Relaxed structures: amorphous Al21Te79 oxide

A learned potential made each cell by melting and quenching, and DFT then relaxed it at 0 K.

A cell of the glass, with its volume free (Al8O66Te27), relaxed in r2SCAN+rVV10:
101
Lattice="11.428 0 0 0 11.428 0 0 0 11.428" pbc="T T T"
O 7.812 2.595 0.03
O 10.095 4.575 0.032
O 4.684 0.081 0.241
O 11.1 8.491 0.183
O 3.373 2.437 0.278
O 10.451 10.973 0.546
O 1.696 0.255 0.831
Al 9.694 9.339 0.927
Al 3.33 0.892 1.217
O 3.456 9.246 1.238
O 9.2 6.896 1.355
O 7.474 0.163 1.519
Te 6.739 2.463 1.548
O 5.759 7.164 1.462
Te 5.118 10.159 1.501
O 6.704 4.505 1.805
Te 9.425 5.143 1.783
Te 1.188 3.312 1.858
O 11.321 5.139 2.21
Te 1.745 8.78 2.159
O 2.459 7.07 2.353
O 4.14 0.063 2.635
O 2.55 2.002 2.626
Te 5.394 5.78 2.611
O 2.199 4.582 2.711
O 9.404 9.38 2.662
O 8.099 2.271 2.896
Te 8.477 0.292 3.085
Al 1.167 6.084 3.132
O 11.377 2.56 3.154
O 0.204 7.671 3.226
O 5.134 2.991 3.555
Al 10.033 8.167 3.773
O 2.123 9.523 3.858
O 6.45 6.385 4.054
O 6.964 11.358 4.13
O 9.23 6.626 4.215
Te 3.7 2.09 4.258
O 4.889 8.598 4.259
O 9.551 4.004 4.642
O 1.141 5.683 4.874
Te 11.228 2.93 5.068
Al 6.177 7.777 5.132
Te 3.636 9.777 5.123
O 2.984 3.592 5.175
O 10.093 1.433 5.319
O 1.254 1.475 5.392
O 10.163 8.879 5.442
Te 0.443 11.185 5.548
O 7.417 9.07 5.591
Te 7.205 3.008 5.839
Te 9.502 5.619 5.793
Al 6.809 10.923 5.856
O 7.731 4.928 6.179
Te 2.454 5.29 6.158
O 3.031 8.287 6.176
O 6.185 1.124 6.369
O 2.045 10.689 6.435
O 8.493 11.117 6.459
O 5.313 10.114 6.626
O 5.69 7.235 6.729
Te 8.941 9.165 6.85
O 8.464 7.054 6.946
O 5.757 3.507 7.035
O 8.422 2.515 7.139
Al 9.567 1.072 7.232
O 10.979 11.236 7.217
O 1.439 4.163 7.29
O 1.168 6.574 7.357
Te 1.421 8.485 7.502
Te 4.851 1.831 7.728
O 10.855 2.383 7.747
Te 6.777 6.336 7.983
Te 5.063 9.789 8.549
Te 1.068 2.173 8.621
O 10.527 5.231 8.731
O 6.822 10.606 8.651
Al 1.022 5.238 8.819
O 11.07 8.434 8.798
O 4.196 11.422 8.763
O 2.862 5.612 8.942
O 2.64 8.542 8.923
O 8.989 0.73 8.996
O 7.27 7.956 8.978
O 6.224 1.837 9.13
O 3.855 3.075 9.07
O 0.959 3.646 9.74
Te 9.398 4.022 9.717
O 7.992 5.208 9.717
O 5.205 6.659 9.724
Te 7.436 0.513 9.944
O 0.215 1.223 10.137
Te 10.598 7.277 10.213
O 0.835 6.406 10.261
Te 3.389 6.757 10.29
Te 4.539 3.536 10.762
Te 0.582 10.969 10.936
Te 6.99 7.782 10.978
O 5.695 9.169 10.961
O 8.339 9.141 11.253
O 3.617 5.064 11.411

A cell of the glass, with its volume free (Al6O63Te27), relaxed in r2SCAN+rVV10:
96
Lattice="11.264 0 0 0 11.264 0 0 0 11.264" pbc="T T T"
Te 6.218 1.375 0.039
O 7.416 7.329 0.12
O 10.787 5.529 0.315
Te 10.327 0.523 0.591
O 5.126 2.898 0.655
Te 10.432 7.351 0.694
O 3.382 7.903 0.768
O 4.627 5.61 1.123
Al 9.911 3.95 1.292
O 9.434 10.415 1.433
Te 2.752 6.127 1.482
Te 5.089 8.64 1.535
O 7.074 9.648 1.601
O 4.366 10.436 1.736
O 9.158 2.326 1.869
Te 1.504 2.612 1.897
O 2.859 3.895 2.054
O 8.833 5.142 2.071
O 0.122 3.783 2.297
O 0.047 7.364 2.369
Al 8.386 10.044 2.876
O 4.512 1.535 3.022
Te 7.326 5.175 3.194
O 3.101 6.364 3.255
O 3.096 8.981 3.349
O 8.003 0.411 3.449
O 7.108 3.301 3.431
O 2.153 0.245 3.531
O 10.822 1.019 3.601
Te 3.887 10.838 3.632
Te 4.414 3.301 3.686
O 10.082 9.571 3.713
Te 8.87 2.012 3.78
O 7.677 8.713 3.93
Te 10.444 7.787 4.289
O 2.632 2.917 4.469
O 5.13 8.181 4.679
O 8.184 5.597 4.773
O 0.93 8.001 4.834
Te 0.236 11.104 4.899
Te 3.061 7.953 4.962
O 4.563 5.205 5.341
O 4.912 2.68 5.562
Te 6.772 8.454 5.562
O 7.652 1.725 5.737
O 2.904 9.695 5.83
Te 3.049 1.614 5.922
O 6.446 10.248 5.962
O 1.107 1.307 6.133
O 10.123 0.438 6.153
O 9.885 8.571 6.181
O 10.717 3.388 6.696
O 10.022 5.812 6.748
Te 8.541 4.562 6.818
Te 4.567 4.311 6.94
Te 7.845 0.415 6.988
Te 0.518 5.032 7.041
O 2.948 3.069 7.169
Al 10.795 1.708 7.305
O 7.442 5.995 7.412
O 0.769 9.848 7.433
O 3.163 5.595 7.549
O 0.795 7.124 7.627
Al 2.549 9.742 7.65
O 6.04 0.989 7.715
O 3.625 8.252 7.754
Te 10.786 8.508 7.846
O 3.318 0.138 7.954
O 9.084 1.67 8.088
O 8.92 4.161 8.714
Te 5.127 10.948 8.776
O 0.387 1.638 8.895
O 0.437 4.745 8.89
Te 3.263 6.875 8.988
O 7.336 8.324 8.975
O 5.046 6.487 9.412
Te 7.487 6.502 9.489
O 2.356 9.419 9.546
O 9.443 6.574 9.618
Al 8.778 2.489 9.673
Te 2.014 2.007 9.775
Al 10.22 4.942 9.865
O 6.831 11.044 9.945
O 4.681 1.015 10.127
O 7.037 2.57 10.106
O 3.504 4.305 10.115
O 9.031 0.926 10.626
O 11.083 10.371 10.663
O 9.707 3.507 10.845
Te 5.157 4.546 10.856
Te 7.534 9.26 10.904
O 2.046 0.54 10.98
O 0.697 7.896 10.984
O 5.529 9.087 10.987
Te 1.6 9.784 11.181
O 1.21 2.993 11.251

A cell of the glass, with its volume free (Al8O66Te27), relaxed in r2SCAN+rVV10:
101
Lattice="11.5463 0 0 0 11.5463 0 0 0 11.5463" pbc="T T T"
Te 1.69 2.933 0.092
Te 6.789 7.658 0.076
O 5.282 1.587 0.17
O 3.176 3.992 0.269
Al 10.427 6.378 0.347
O 2.244 9.926 0.378
Te 10.084 3.519 0.816
O 0.282 7.472 1.084
O 0.459 0.025 1.415
O 9.229 7.378 1.383
O 10.831 5.098 1.683
Te 1.656 6.397 1.734
O 1.57 2.606 1.993
O 2.877 7.789 1.995
O 8.826 2.966 2.145
Al 2.739 9.619 2.123
O 4.658 5.333 2.18
O 7.416 5.525 2.34
Te 11.047 9.829 2.289
O 2.996 11.505 2.323
Al 1.528 0.926 2.509
O 6.223 3.157 2.504
Te 4.297 3.417 2.456
Te 4.903 0.146 2.832
O 4.402 9.694 2.891
O 1.186 9.587 3.091
Te 5.942 6.437 3.178
Te 9.267 6.998 3.231
Te 7.69 3.725 3.548
O 1.003 6.311 3.584
O 10.376 11.173 3.552
O 7.607 7.777 3.684
O 10.34 8.544 3.653
O 4.259 1.71 3.751
O 3.448 4.213 4.114
O 1.115 1.037 4.198
O 7.224 1.993 4.478
O 6.145 5.202 4.591
O 5.601 11.156 4.605
Te 2.013 7.232 5.013
Te 5.217 9.307 5.035
Te 11.233 0.198 5.158
O 10.24 1.79 5.25
Te 1.898 3.719 5.169
O 3.416 9.848 5.573
O 4.198 7.189 5.916
O 9.539 7.232 5.906
O 1.865 5.523 5.973
O 0.708 8.081 6.042
Te 6.838 1.726 6.315
O 10.267 4.453 6.275
O 9.917 10.115 6.443
O 8.113 0.417 6.475
Te 8.557 5.734 6.477
O 3.124 3.15 6.574
Al 10.582 8.502 6.574
O 6.151 9.702 6.646
O 0.689 2.734 6.799
O 7.941 3.165 6.883
Te 5.103 5.792 6.87
O 6.715 6.823 6.96
Te 10.277 2.768 7.123
Te 2.572 10.449 7.245
O 3.435 0.553 7.317
Al 8.635 10.704 7.611
Te 2.399 2.31 8.189
O 9.097 5.951 8.246
O 8.256 8.892 8.246
O 3.74 9.35 8.228
O 10.696 8.284 8.319
O 4.319 6.377 8.533
Te 6.345 9.14 8.531
O 6.213 4.723 8.698
O 6.951 10.902 8.704
O 9.631 0.106 8.766
O 10.847 3.733 8.922
O 2.046 4.164 8.975
Te 0.433 5.232 8.96
O 4.122 2.568 9.083
Al 9.12 7.512 9.108
O 6.725 2.002 9.276
O 2.132 10.734 9.591
Te 7.744 3.626 9.81
O 1.551 8.067 9.842
Al 11.412 8.628 9.907
Te 5.176 1.1 9.988
Te 4.885 5.089 10.048
O 7.645 7.079 10.088
Te 3.012 9.163 10.262
O 10.194 7.51 10.53
Te 9.757 0.289 10.604
O 11.42 1.123 10.561
O 11.255 10.185 10.688
O 0.319 5.441 10.803
O 8.868 2.219 10.906
O 6.393 9.329 10.919
O 5.175 6.76 11.033
O 6.493 4.218 11.113
Al 1.118 11.361 11.177
O 2.373 1.207 11.263
O 9.217 4.866 11.358

A cell of the glass, with its volume free (Al6O63Te27), relaxed in r2SCAN+rVV10:
96
Lattice="11.4435 0 0 0 11.4435 0 0 0 11.4435" pbc="T T T"
Al 0.305 7.128 0.137
Te 3.317 1.775 0.18
O 5.112 1.489 0.439
Te 3.449 6.187 0.651
O 0.605 0.874 0.819
O 3.067 11.356 0.833
O 8.781 0.257 1.1
O 8.029 7.343 1.088
Te 10.664 2.544 1.244
O 3.476 4.351 1.153
Te 1.321 10.619 1.244
O 3.064 8.937 1.572
O 0.733 3.715 1.731
O 9.444 4.013 1.682
O 0.105 7.742 1.737
Te 4.732 9.763 1.749
O 5.485 8 2.024
O 3.036 2.067 2.233
O 6.372 5.599 2.624
O 2.708 6.29 2.581
O 7.324 9.998 2.583
Te 6.486 3.276 2.72
Te 2.318 3.679 2.832
Te 7.141 7.277 2.839
O 10.241 1.747 2.873
Te 8.335 0.055 2.999
O 6.891 1.299 2.952
Al 10.606 7.386 3.124
O 1.325 10.786 3.114
O 9.26 6.276 3.308
Al 9.293 4.513 3.365
Te 2.112 7.529 3.85
O 5.156 3.157 4.017
O 7.839 3.69 3.957
O 10.322 8.905 4.004
O 0.454 6.55 4.096
O 1.293 2.404 4.151
Te 2.637 0.307 4.381
O 3.719 10.101 4.364
O 10.486 4.034 4.564
O 5.318 7.88 5.008
Te 11.129 2.363 5.171
O 2.906 6.529 5.232
Te 4.975 6.101 5.539
Al 4.669 9.394 5.649
O 1.431 0.001 5.713
O 8.657 10.178 5.735
Te 10.421 9.503 5.787
Te 5.698 2.065 5.891
O 3.931 1.591 5.988
O 5.989 10.486 5.999
O 7.012 6.066 6.054
Te 11.228 6.306 6.31
O 0.822 7.902 6.324
O 9.733 7.745 6.419
O 0.546 3.246 6.596
O 5.634 3.803 6.676
O 3.545 9.129 6.945
O 9.41 1.637 7.314
Te 7.672 4.772 7.262
Te 7.301 10.471 7.34
O 4.545 6.434 7.354
O 7.375 8.612 7.636
O 6.048 1.404 7.802
O 0.625 5.724 7.924
O 8.961 5.985 7.999
Te 2.359 8.235 8.046
Al 0.557 3.967 8.211
Al 8.825 7.771 8.19
Te 2.16 1.359 8.253
O 1.312 9.798 8.265
O 10.075 9.082 8.452
Te 4.589 4.721 8.7
O 6.498 5.224 8.728
O 5.677 10.307 8.734
O 0.396 1.004 8.805
O 2.021 3.202 8.847
O 10.508 3.61 9.045
Te 9.807 1.845 9.086
O 7.894 2.732 9.513
O 3.451 8.817 9.65
O 3.176 0.785 9.743
Te 6.314 1.663 9.687
Te 5.329 8.752 9.686
Te 11.287 9.852 9.674
O 5.157 3.169 9.846
O 8.35 11.097 9.845
O 8.292 7.631 9.95
O 4.362 5.845 10.202
O 0.636 8.252 10.25
Te 8.501 6.145 11.069
O 10.331 6.167 11.159
O 5.35 9.741 11.339
O 1.739 6.12 11.383
O 10.06 9.484 11.387
Te 8.303 10.128 11.417

A cell of the glass, with its volume free (Al8O66Te27), relaxed in r2SCAN+rVV10:
101
Lattice="11.5529 0 0 0 11.5529 0 0 0 11.5529" pbc="T T T"
O 0.428 11.261 0.007
O 6.614 5.893 0.101
Te 1.242 3.546 0.184
O 4.009 6.643 0.153
O 6.905 10.231 0.166
O 4.278 0.587 0.393
Te 5.118 8.128 0.407
O 1.232 5.304 0.8
O 3.787 9.393 0.809
O 4.266 4.006 0.871
O 11.176 3.01 0.982
O 9.161 0.034 1.221
O 6.698 1.426 1.206
Te 8.325 9.883 1.362
Al 3.712 10.932 1.611
Te 0.291 0.064 1.804
O 2.152 2.769 1.928
Te 4.043 2.716 2.224
O 5.638 7.95 2.212
O 2.074 11.139 2.173
O 8.523 2.868 2.283
Al 10.161 3.541 2.312
Al 1.633 6.085 2.341
O 0.364 7.293 2.449
O 11.189 9.84 2.377
Al 7.981 1.069 2.46
O 9.507 5.195 2.475
O 3.011 7.106 2.67
O 7.331 10.851 2.742
Te 7.697 4.822 2.815
O 4.598 11.337 3.042
O 4.67 4.14 3.518
O 1.489 4.873 3.589
Te 0.488 8.694 3.671
O 9.227 0.823 3.826
O 10.925 3.14 3.821
Te 4.46 7.23 3.845
O 6.66 1.302 4.058
O 7.62 6.441 4.199
Te 5.945 11.067 4.297
O 3.395 2.224 4.412
O 7.666 3.983 4.535
O 10.459 8.009 4.476
O 4.198 8.949 4.52
O 1.161 0.782 4.742
Te 0.819 3.694 4.831
O 2.97 6.648 5.248
Al 2.917 0.735 5.343
Te 4.782 3.384 5.318
O 10.958 10.307 5.262
Te 8.709 1.697 5.367
O 4.626 0.148 5.707
O 11.283 5.068 5.705
O 5.548 5.231 5.742
Te 7.448 5.601 5.898
O 2.388 10.556 5.918
O 10.467 1.508 6.145
Te 9.981 8.788 6.241
Te 0.26 0.143 6.299
O 8.017 0.063 6.282
O 3.32 4.18 6.307
O 6.681 7.387 6.571
O 9.499 6.672 6.723
Te 3.806 9.689 6.759
O 2.406 1.543 6.897
O 0.095 8.241 6.94
Te 3.319 6.143 7.009
O 2.623 8.263 7.383
Te 10.959 5.679 7.49
O 1.627 5.792 7.696
O 10.103 10.5 7.725
O 10.068 3.831 7.78
O 7.412 9.634 7.888
Te 7.13 0.252 8.001
O 7.644 2.101 7.995
Te 6.41 8.144 8.291
O 4.656 2.063 8.441
Te 2.812 2.427 8.493
Al 1.082 8.494 8.497
O 3.696 10.566 8.527
O 0.874 10.37 8.839
Te 6.191 3.594 8.857
O 10.831 1.358 8.998
O 7.698 7.279 9.284
O 11.204 7.754 9.378
O 8.382 0.066 9.452
Te 9.931 3.029 9.505
O 7.84 4.505 9.499
Te 10.304 11.063 9.49
O 2.227 1.146 9.692
O 4.894 4.783 9.688
O 2.188 8.604 9.945
O 11.532 3.916 10.026
Te 2.405 10.512 10.038
O 6.262 2.638 10.531
Al 7.874 5.97 10.464
O 9.533 6.181 11.005
Te 6.044 0.728 11.199
Te 10.761 7.59 11.199
O 9.537 9.022 11.179
Al 5.006 5.21 11.392

A cell of the glass, with its volume free (Al8O68Te28), relaxed in r2SCAN+rVV10:
104
Lattice="11.8614 0 0 0 11.8614 0 0 0 11.8614" pbc="T T T"
O 0.595 2.058 0.333
Te 9.934 7.057 0.343
O 9.694 8.864 0.257
O 6.603 10.913 0.344
O 9.809 3.841 0.404
Te 3.391 11.498 0.362
O 7.449 2.295 0.506
O 5.241 4.161 0.586
O 1.973 7.896 0.627
O 6.633 8.282 0.696
O 9.224 11.422 0.942
Te 6.816 6.477 1.102
Te 8.91 2.544 1.622
Te 11.336 10.435 1.732
O 2.617 0.624 1.783
O 8.668 6.767 1.845
Al 1.041 1.391 1.879
Te 3.891 3.695 1.933
Te 7.718 10.697 1.856
O 2.923 5.204 2.306
O 11.095 7.444 2.324
O 11.694 0.265 2.443
Te 0.384 4.438 2.485
Te 1.953 7.987 2.498
O 7.354 0.5 2.694
O 8.105 3.854 2.666
O 3.568 8.944 2.689
O 1.06 9.673 2.675
O 5.914 6.729 2.756
O 1.248 2.831 2.889
O 10.592 3.862 3.174
O 10.208 9.926 3.179
O 5.319 4.034 3.258
O 5.222 10.866 3.26
Te 9.958 7.941 3.75
Al 9.089 4.65 3.995
O 0.961 5.315 4.081
Te 5.989 0.493 4.345
Te 3.641 10.328 4.309
Te 5.832 5.504 4.389
O 7.687 5.75 4.394
O 10.218 6.032 4.524
O 11.521 8.072 4.98
O 7.31 11.065 5.005
O 4.233 8.792 5.302
O 2.065 7.085 5.388
O 9.002 3.648 5.486
O 11.575 1.708 5.592
Te 0.23 6.276 5.551
O 4.658 11.553 5.582
O 6.178 3.985 5.711
O 7.207 1.486 6.094
O 9.273 9.73 6.222
O 2.041 9.803 6.413
Te 8.509 11.662 6.405
O 1.702 3.582 6.51
O 11.407 11.236 6.504
Te 2.901 8.222 6.712
Te 11.053 2.957 6.834
Te 7.636 3.255 6.77
Te 8.296 7.347 7.034
Te 1.005 0.445 7.063
O 6.735 8.305 7.308
O 9.421 2.242 7.543
Te 10.763 9.593 7.461
Te 3.125 3.849 7.627
O 1.003 7.422 7.708
O 7.306 11.186 7.802
O 7.893 5.819 8.048
O 0.122 1.826 8.147
Te 5.783 10.058 8.215
O 3.42 2.087 8.325
O 9.53 8.062 8.298
O 9.902 10.881 8.576
O 1.228 11.401 8.727
O 2.209 4.536 9.119
O 4.961 11.507 9.119
Al 4.482 1.264 9.499
Te 0.791 7.266 9.562
O 10.008 5.25 9.674
Al 8.115 5.429 9.793
O 2.592 7.649 9.808
O 6.622 9.45 9.771
O 5.811 2.271 9.931
O 0.191 9.042 9.872
O 8.243 3.615 10.069
O 8.602 0.913 10.235
O 6.36 5.458 10.218
Al 0.647 10.745 10.218
Te 10.272 3.541 10.377
Te 9.246 11.042 10.525
Al 7.378 2.163 10.615
Te 4.697 4.83 10.717
Te 1.526 2.932 10.752
O 0.218 4.321 10.898
O 11.037 11.483 10.873
O 3.459 1.055 10.97
O 8.385 6.617 11.144
O 4.277 9.322 11.323
Al 3.348 7.88 11.379
Al 5.995 9.433 11.407
O 4.359 6.473 11.604
O 1.753 10.841 11.581
O 2.751 3.849 11.841
